Relaxed crystal structures

CuAlSn2 (I4/mmm), relaxed in r2SCAN:
{"group": "I4/mmm", "cell": {"a": 3.091, "c": 35.099}, "sites": [["Cu", "4e", 0, 0, 0.2313], ["Al", "4e", 0, 0, 0.3059], ["Sn", "4e", 0, 0, 0.0432], ["Sn", "4e", 0, 0, 0.1332]]}

CuAlSn2 (Imm2), relaxed in r2SCAN:
{"group": "Imm2", "cell": {"a": 4.475, "b": 13.98, "c": 6.375}, "sites": [["Sn", "2a", 0, 0, 0], ["Al", "4d", 0, 0.3311, 0.9778], ["Sn", "2b", 0.5, 0, 0.2721], ["Sn", "4d", 0.5, 0.3335, 0.2411], ["Cu", "4d", 0.5, 0.2548, 0.8532]]}

CuAlSn2 (Cmmm), relaxed in r2SCAN:
{"group": "Cmmm", "cell": {"a": 4.464, "b": 189.541, "c": 4.506}, "sites": [["Al", "2a", 0, 0, 0], ["Al", "2c", 0.5, 0, 0.5], ["Cu", "4i", 0.5, 0.0071, 0], ["Cu", "4j", 0, 0.0071, 0.5], ["Al", "4i", 0, 0.0142, 0], ["Al", "4j", 0.5, 0.0142, 0.5], ["Cu", "4i", 0.5, 0.0212, 0], ["Cu", "4j", 0, 0.0212, 0.5], ["Al", "4i", 0, 0.0283, 0], ["Al", "4j", 0.5, 0.0283, 0.5], ["Cu", "4i", 0.5, 0.0353, 0], ["Cu", "4j", 0, 0.0354, 0.5], ["Al", "4i", 0, 0.0425, 0], ["Al", "4j", 0.5, 0.0426, 0.5], ["Cu", "4i", 0.5, 0.0496, 0], ["Cu", "4j", 0, 0.0495, 0.5], ["Al", "4i", 0, 0.0567, 0], ["Al", "4j", 0.5, 0.0568, 0.5], ["Cu", "4i", 0.5, 0.0639, 0], ["Cu", "4j", 0, 0.0632, 0.5], ["Al", "4j", 0.5, 0.0715, 0.5], ["Sn", "4i", 0, 0.0727, 0], ["Sn", "4j", 0, 0.0834, 0.5], ["Sn", "4j", 0.5, 0.0935, 0.5], ["Sn", "4i", 0.5, 0.1025, 0], ["Sn", "4i", 0, 0.1115, 0], ["Sn", "4j", 0, 0.1204, 0.5], ["Sn", "4j", 0.5, 0.1294, 0.5], ["Sn", "4i", 0.5, 0.1383, 0], ["Sn", "4i", 0, 0.1473, 0], ["Sn", "4j", 0, 0.1562, 0.5], ["Sn", "4j", 0.5, 0.1652, 0.5], ["Sn", "4i", 0.5, 0.174, 0], ["Sn", "4i", 0, 0.183, 0], ["Sn", "4j", 0, 0.1919, 0.5], ["Sn", "4j", 0.5, 0.2009, 0.5], ["Sn", "4i", 0.5, 0.2098, 0], ["Sn", "4i", 0, 0.2188, 0], ["Sn", "4j", 0, 0.2276, 0.5], ["Sn", "4j", 0.5, 0.2366, 0.5], ["Sn", "4i", 0.5, 0.2455, 0]]}

CuAl (C2/m), relaxed in r2SCAN:
{"group": "C2/m", "cell": {"a": 4.546, "b": 8.033, "c": 4.695, "beta": 112.5}, "sites": [["Cu", "2a", 0, 0, 0], ["Cu", "4h", 0, 0.1678, 0.5], ["Al", "2d", 0, 0.5, 0.5], ["Al", "4g", 0, 0.3306, 0]]}

CuAlSn2 (C2/m), relaxed in r2SCAN:
{"group": "C2/m", "cell": {"a": 127.686, "b": 4.303, "c": 6.76, "beta": 89.17}, "sites": [["Cu", "2a", 0, 0, 0], ["Al", "2d", 0, 0.5, 0.5], ["Cu", "4i", 0.0079, 0, 0.3374], ["Al", "4i", 0.0093, 0.5, 0.1141], ["Al", "4i", 0.0122, 0, 0.6899], ["Cu", "4i", 0.0185, 0.5, 0.4695], ["Cu", "4i", 0.0197, 0, 0.0197], ["Al", "4i", 0.0258, 0.5, 0.7994], ["Al", "4i", 0.0287, 0, 0.3764], ["Cu", "4i", 0.0303, 0.5, 0.1521], ["Cu", "4i", 0.0382, 0.5, 0.4882], ["Al", "4i", 0.0382, 0, -0.0088], ["Cu", "4i", 0.0456, 0.5, 0.8272], ["Al", "4i", 0.0479, 0, 0.6054], ["Al", "4i", 0.051, 0.5, 0.1801], ["Cu", "4i", 0.0568, 0, -0.0339], ["Cu", "4i", 0.0579, 0.5, 0.5116], ["Al", "4i", 0.0639, 0, 0.2949], ["Al", "4i", 0.0657, 0.5, 0.8657], ["Cu", "4i", 0.0676, 0, 0.6588], ["Sn", "4i", 0.0845, 0.5, 0.6711], ["Sn", "4i", 0.0844, 0, 0.3857], ["Sn", "4i", 0.103, 0.5, 0.9055], ["Sn", "4i", 0.1037, 0, 0.1703], ["Sn", "4i", 0.1216, 0.5, 0.6689], ["Sn", "4i", 0.1219, 0, 0.4045], ["Sn", "4i", 0.14, 0.5, 0.8974], ["Sn", "4i", 0.1401, 0, 0.1614], ["Sn", "4i", 0.1584, 0.5, 0.6566], ["Sn", "4i", 0.1584, 0, 0.3926], ["Sn", "4i", 0.1767, 0.5, 0.8876], ["Sn", "4i", 0.1768, 0, 0.1514], ["Sn", "4i", 0.195, 0.5, 0.6465], ["Sn", "4i", 0.1951, 0, 0.3828], ["Sn", "4i", 0.2134, 0.5, 0.8779], ["Sn", "4i", 0.2134, 0, 0.1415], ["Sn", "4i", 0.2317, 0.5, 0.6367], ["Sn", "4i", 0.2317, 0, 0.373], ["Sn", "4i", 0.25, 0, 0.1318]]}

CuAlSn2 (P21), relaxed in r2SCAN:
{"group": "P2_1", "cell": {"a": 4.637, "b": 4.615, "c": 90.114, "beta": 89.81}, "sites": [["Cu", "2a", 0.9468, -0.0777, 0.0078], ["Al", "2a", 0.4345, 0.1813, 0.0077], ["Cu", "2a", 0.4469, 0.6937, 0.0201], ["Al", "2a", 0.9358, 0.4359, 0.02], ["Cu", "2a", 0.5535, 0.1929, 0.0354], ["Al", "2a", 0.0652, -0.0643, 0.0356], ["Cu", "2a", 0.0541, 0.4233, 0.048], ["Al", "2a", 0.5669, 0.6794, 0.0477], ["Cu", "2a", 0.9435, -0.0787, 0.0635], ["Al", "2a", 0.4342, 0.1773, 0.0631], ["Cu", "2a", 0.4389, 0.6874, 0.0753], ["Al", "2a", 0.9307, 0.4315, 0.0757], ["Cu", "2a", 0.5607, 0.1722, 0.0909], ["Al", "2a", 0.0686, -0.0704, 0.0915], ["Cu", "2a", 0.054, 0.4176, 0.1036], ["Al", "2a", 0.5613, 0.6575, 0.1027], ["Cu", "2a", 0.9119, -0.0896, 0.1186], ["Al", "2a", 0.411, 0.1533, 0.1191], ["Cu", "2a", 0.3831, 0.65, 0.1295], ["Al", "2a", 0.8765, 0.4213, 0.1312], ["Sn", "2a", 0.0527, -0.0404, 0.1483], ["Sn", "2a", 0.5557, 0.6689, 0.1608], ["Sn", "2a", 0.5125, 0.1749, 0.1802], ["Sn", "2a", 0.0122, 0.2341, 0.1983], ["Sn", "2a", 0.0184, 0.7344, 0.2168], ["Sn", "2a", 0.5172, 0.7245, 0.235], ["Sn", "2a", 0.5152, 0.2247, 0.2534], ["Sn", "2a", 0.014, 0.2265, 0.2716], ["Sn", "2a", 0.0133, 0.7265, 0.2899], ["Sn", "2a", 0.5121, 0.7262, 0.3081], ["Sn", "2a", 0.5112, 0.2262, 0.3265], ["Sn", "2a", 0.01, 0.2262, 0.3447], ["Sn", "2a", 0.0092, 0.7262, 0.363], ["Sn", "2a", 0.5081, 0.7262, 0.3812], ["Sn", "2a", 0.5071, 0.2263, 0.3996], ["Sn", "2a", 0.0059, 0.2263, 0.4178], ["Sn", "2a", 0.0047, 0.7263, 0.4361], ["Sn", "2a", 0.5035, 0.7264, 0.4543], ["Sn", "2a", 0.502, 0.2264, 0.4726], ["Sn", "2a", 0.0008, 0.2264, 0.4908]]}

CuAlSn2 (P-1), relaxed in r2SCAN:
{"group": "P-1", "cell": {"a": 4.562, "b": 4.584, "c": 96.889, "alpha": 89.88, "beta": 90.3, "gamma": 119.84}, "sites": [["Al", "2i", 0.302, 0.0002, 0.0106], ["Cu", "2i", 0.6508, 0.6622, 0.0108], ["Cu", "2i", 0.9888, 0.3381, 0.0108], ["Al", "2i", 0.6991, 0.0006, 0.0318], ["Cu", "2i", 1.019, 0.6658, 0.0328], ["Cu", "2i", 0.3538, 0.3355, 0.0329], ["Cu", "2i", 1.0024, 0.0012, 0.055], ["Al", "2i", 0.3341, 0.6638, 0.0547], ["Al", "2i", 0.6716, 0.3386, 0.0547], ["Al", "2i", 0.3066, 0.0017, 0.0778], ["Cu", "2i", 0.6498, 0.6647, 0.0767], ["Cu", "2i", 0.9869, 0.3388, 0.0767], ["Al", "2i", 0.705, 0.0022, 0.0992], ["Cu", "2i", 0.0134, 0.6581, 0.0992], ["Cu", "2i", 0.3574, 0.3463, 0.0992], ["Al", "2i", -0.0298, 0.0046, 0.1315], ["Al", "2i", 0.3026, 0.6675, 0.1218], ["Al", "2i", 0.6398, 0.3416, 0.1218], ["Sn", "2i", -0.0357, 0.0063, 0.1594], ["Sn", "2i", 0.2984, 0.6717, 0.1698], ["Sn", "2i", 0.3041, 0.6757, 0.1991], ["Sn", "2i", 0.6378, 0.3408, 0.2093], ["Sn", "2i", 0.6414, 0.3417, 0.2386], ["Sn", "2i", -0.0249, 0.0068, 0.2488], ["Sn", "2i", -0.0214, 0.0072, 0.2781], ["Sn", "2i", 0.3123, 0.6723, 0.2882], ["Sn", "2i", 0.3158, 0.6727, 0.3175], ["Sn", "2i", 0.6495, 0.3379, 0.3277], ["Sn", "2i", 0.653, 0.3382, 0.357], ["Sn", "2i", -0.0132, 0.0034, 0.3671], ["Sn", "2i", -0.0098, 0.0037, 0.3964], ["Sn", "2i", 0.3239, 0.6689, 0.4065], ["Sn", "2i", 0.3273, 0.6692, 0.4358], ["Sn", "2i", 0.6611, 0.3344, 0.4459], ["Sn", "2i", 0.6645, 0.3347, 0.4752], ["Sn", "2i", -0.0017, -0.0001, 0.4854]]}

CuAlSn2 (C2), relaxed in r2SCAN:
{"group": "C2", "cell": {"a": 180.974, "b": 4.671, "c": 4.614, "beta": 88.68}, "sites": [["Cu", "4c", 0.2531, 0.447, 0.3742], ["Al", "4c", 0.2529, 0.9345, 0.1294], ["Cu", "4c", 0.2609, 0.5752, 0.8647], ["Al", "4c", 0.2606, 0.0813, 0.6227], ["Cu", "4c", 0.2667, 0.0659, 0.1086], ["Al", "4c", 0.2668, 0.5719, 0.3495], ["Cu", "4c", 0.2741, 0.9306, 0.6136], ["Al", "4c", 0.2747, 0.4179, 0.8431], ["Cu", "4c", 0.2807, 0.4115, 0.346], ["Al", "4c", 0.28, 0.9063, 0.1212], ["Cu", "4c", 0.2885, 0.5646, 0.8697], ["Al", "4c", 0.288, 0.0682, 0.6278], ["Cu", "4c", 0.2932, 0.0691, 0.1214], ["Al", "4c", 0.2943, 0.5761, 0.3626], ["Cu", "4c", 0.3015, 0.8916, 0.6828], ["Al", "4c", 0.3021, 0.398, 0.8849], ["Cu", "4c", 0.3082, 0.4427, 0.3931], ["Al", "4c", 0.3073, 0.9401, 0.1859], ["Cu", "4c", 0.3148, 0.6038, 0.8835], ["Al", "4c", 0.3152, 0.0978, 0.702], ["Sn", "4c", 0.3228, 0.5815, 0.3589], ["Sn", "4c", 0.3321, 0.0804, 0.4102], ["Sn", "4c", 0.3413, 0.0744, 0.9001], ["Sn", "4c", 0.3503, 0.5746, 0.8825], ["Sn", "4c", 0.3594, 0.5751, 0.3741], ["Sn", "4c", 0.3685, 0.0751, 0.3687], ["Sn", "4c", 0.3776, 0.0752, 0.8604], ["Sn", "4c", 0.3866, 0.5752, 0.8523], ["Sn", "4c", 0.3957, 0.5753, 0.344], ["Sn", "4c", 0.4047, 0.0753, 0.3363], ["Sn", "4c", 0.4139, 0.0753, 0.828], ["Sn", "4c", 0.4229, 0.5753, 0.82], ["Sn", "4c", 0.432, 0.5754, 0.3117], ["Sn", "4c", 0.441, 0.0754, 0.3036], ["Sn", "4c", 0.4502, 0.0754, 0.7953], ["Sn", "4c", 0.4592, 0.5754, 0.7871], ["Sn", "4c", 0.4683, 0.5754, 0.2789], ["Sn", "4c", 0.4773, 0.0754, 0.2706], ["Sn", "4c", 0.4864, 0.0754, 0.7624], ["Sn", "4c", 0.4954, 0.5754, 0.7541]]}

CuAlSn2 (P-1), relaxed in r2SCAN:
{"group": "P-1", "cell": {"a": 8.069, "b": 7.966, "c": 32.34, "alpha": 85.87, "beta": 91.89, "gamma": 120.65}, "sites": [["Cu", "1a", 0, 0, 0], ["Cu", "1d", 0.5, 0, 0], ["Al", "1e", 0.5, 0.5, 0], ["Al", "1c", 0, 0.5, 0], ["Cu", "2i", 0.1693, 0.3292, 0.0311], ["Cu", "2i", 0.6682, 0.3288, 0.0302], ["Al", "2i", 0.3088, 0.1088, 0.0375], ["Al", "2i", 0.8066, 0.1054, 0.0379], ["Al", "2i", 0.3445, 0.678, 0.0521], ["Al", "2i", 0.8477, 0.6789, 0.0498], ["Cu", "2i", 0.4952, 0.4683, 0.0748], ["Cu", "2i", 0.9913, 0.4576, 0.0749], ["Cu", "2i", 0.0093, -0.0026, 0.0791], ["Cu", "2i", 0.5037, -0.0031, 0.0813], ["Al", "2i", 0.6608, 0.7892, 0.1037], ["Al", "2i", 0.1461, 0.7828, 0.1063], ["Al", "2i", 0.1794, 0.3269, 0.1125], ["Al", "2i", 0.6875, 0.3434, 0.1121], ["Cu", "2i", 0.3358, 0.1379, 0.1154], ["Cu", "2i", 0.8292, 0.133, 0.116], ["Sn", "2i", 0.014, 0.6094, 0.1846], ["Sn", "2i", 0.3246, 0.233, 0.1906], ["Sn", "2i", 0.6872, 0.917, 0.187], ["Sn", "2i", 0.3364, 0.5768, 0.2162], ["Sn", "2i", 0.6776, 0.247, 0.2158], ["Sn", "2i", -0.0032, 0.8999, 0.2267], ["Sn", "2i", 0.3425, 0.5579, 0.3055], ["Sn", "2i", 0.6798, 0.2288, 0.3057], ["Sn", "2i", 0.0077, 0.8885, 0.3131], ["Sn", "2i", 0.6669, 0.543, 0.3384], ["Sn", "2i", 0.0073, 0.22, 0.338], ["Sn", "2i", 0.3458, 0.8834, 0.3371], ["Sn", "2i", 0.6677, 0.5193, 0.4266], ["Sn", "2i", 0.0049, 0.1916, 0.426], ["Sn", "2i", 0.34, 0.8559, 0.4256], ["Sn", "2i", 0.0014, 0.5141, 0.4559], ["Sn", "2i", 0.3319, 0.1764, 0.4561], ["Sn", "2i", 0.6697, 0.8474, 0.4558]]}

CuAlSn2 (C2), relaxed in r2SCAN:
{"group": "C2", "cell": {"a": 178.347, "b": 4.694, "c": 4.656, "beta": 88.54}, "sites": [["Cu", "4c", 0.2545, 1.0583, 0.897], ["Al", "4c", 0.2539, 0.2703, 0.3988], ["Cu", "4c", 0.2598, 0.7775, 0.4265], ["Al", "4c", 0.2595, 0.5627, 0.928], ["Cu", "4c", 0.267, 0.2728, 0.5886], ["Al", "4c", 0.2679, 1.0681, 0.0955], ["Cu", "4c", 0.2731, 0.5643, 0.1411], ["Al", "4c", 0.2729, 0.7592, 0.6341], ["Cu", "4c", 0.282, 0.9939, 0.9407], ["Al", "4c", 0.2807, 0.233, 0.4379], ["Cu", "4c", 0.2865, 0.7341, 0.4486], ["Al", "4c", 0.2869, 0.4983, 0.954], ["Cu", "4c", 0.2942, 0.2095, 0.6132], ["Al", "4c", 0.2954, 0.9988, 0.1221], ["Cu", "4c", 0.3005, 0.4901, 0.1448], ["Al", "4c", 0.2997, 0.7004, 0.6395], ["Cu", "4c", 0.3091, 0.922, 0.9434], ["Al", "4c", 0.3086, 0.1647, 0.4445], ["Cu", "4c", 0.3125, 0.6585, 0.4322], ["Al", "4c", 0.3145, 0.423, 0.9186], ["Sn", "4c", 0.3237, 0.9086, 1.1776], ["Sn", "4c", 0.3305, 0.4072, 0.8793], ["Sn", "4c", 0.34, 0.3825, 0.3718], ["Sn", "4c", 0.3491, 0.8827, 0.4021], ["Sn", "4c", 0.3583, 0.8857, 0.8929], ["Sn", "4c", 0.3674, 0.3855, 0.8776], ["Sn", "4c", 0.3766, 0.3844, 0.3686], ["Sn", "4c", 0.3857, 0.8843, 0.3611], ["Sn", "4c", 0.3949, 0.8841, 0.8521], ["Sn", "4c", 0.404, 0.3841, 0.8431], ["Sn", "4c", 0.4132, 0.3839, 0.3342], ["Sn", "4c", 0.4223, 0.8839, 0.3255], ["Sn", "4c", 0.4314, 0.8838, 0.8165], ["Sn", "4c", 0.4405, 0.3838, 0.8077], ["Sn", "4c", 0.4497, 0.3838, 0.2987], ["Sn", "4c", 0.4588, 0.8838, 0.29], ["Sn", "4c", 0.468, 0.8838, 0.781], ["Sn", "4c", 0.4771, 0.3838, 0.7722], ["Sn", "4c", 0.4863, 0.3837, 0.2633], ["Sn", "4c", 0.4954, 0.8837, 0.2545]]}

CuAlSn2 (Cmce), relaxed in r2SCAN:
{"group": "Cmce", "cell": {"a": 4.235, "b": 143.34, "c": 4.42}, "sites": [["Cu", "8f", 0, 0.1883, 0.0619], ["Cu", "8f", 0, 0.2075, 0.0629], ["Cu", "8f", 0, 0.2267, 0.0644], ["Cu", "8f", 0, 0.2454, 0.0619], ["Al", "8f", 0, 0.1785, 0.5405], ["Al", "8f", 0, 0.1979, 0.5503], ["Al", "8f", 0, 0.2172, 0.5503], ["Al", "8f", 0, 0.2365, 0.5523], ["Sn", "8f", 0, 0.0106, 0.4999], ["Sn", "8f", 0, 0.0319, 0.5], ["Sn", "8f", 0, 0.0531, 0.5002], ["Sn", "8f", 0, 0.0744, 0.4999], ["Sn", "8f", 0, 0.0956, 0.4999], ["Sn", "8f", 0, 0.1168, 0.5005], ["Sn", "8f", 0, 0.1381, 0.5001], ["Sn", "8f", 0, 0.1593, 0.4983]]}
